Relaxed structures: NiIn2Te4

In NiIn2Te4, a fraction x of the Ni atoms was replaced by Co. Every composition used one cell of 14 atoms with 2 of these sites, and the atoms and the lattice relaxed.

NiIn2Te4 (C2), relaxed in PBEsol (VASP):
{"group": "C2", "cell": {"a": 8.406, "b": 11.94, "c": 5.913, "beta": 134.57}, "sites": [["In", "2a", 0, 0.5004, 0], ["In", "2b", 0, 0.7513, 0.5], ["Ni", "2a", 0, 0.9996, 0], ["Te", "4c", 0.1847, 0.1303, 0.445], ["Te", "4c", 0.2377, 0.3691, 0.9193]]}

NiIn2Te4 (C2), relaxed in r2SCAN (VASP):
{"group": "C2", "cell": {"a": 8.531, "b": 12.322, "c": 5.989, "beta": 134.57}, "sites": [["In", "2a", 0, 0.5002, 0], ["In", "2b", 0, 0.2493, 0.5], ["Ni", "2a", 0, 0.0001, 0], ["Te", "4c", 0.197, 0.8732, 0.4496], ["Te", "4c", 0.2465, 0.627, 0.9401]]}

CoIn2Te4 (C2), spin-polarized, relaxed in PBEsol (VASP) (doubtful):
{"group": "C2", "cell": {"a": 8.51, "b": 12.081, "c": 6.02, "beta": 134.97}, "sites": [["Co", "2a", 0, 0.9999, 0], ["In", "2a", 0, 0.5002, 0], ["In", "2b", 0, 0.2502, 0.5], ["Te", "4c", 0.1918, 0.8703, 0.9317], ["Te", "4c", 0.2404, 0.6295, 0.5486]]}

CoIn2Te4 (C2), spin-polarized, relaxed in r2SCAN (VASP):
{"group": "C2", "cell": {"a": 8.72, "b": 12.42, "c": 6.166, "beta": 135.0}, "sites": [["Co", "2a", 0, 0.0001, 0], ["In", "2a", 0, 0.5, 0], ["In", "2b", 0, 0.75, 0.5], ["Te", "4c", 0.2111, 0.1287, 0.9542], ["Te", "4c", 0.2432, 0.3713, 0.5322]]}
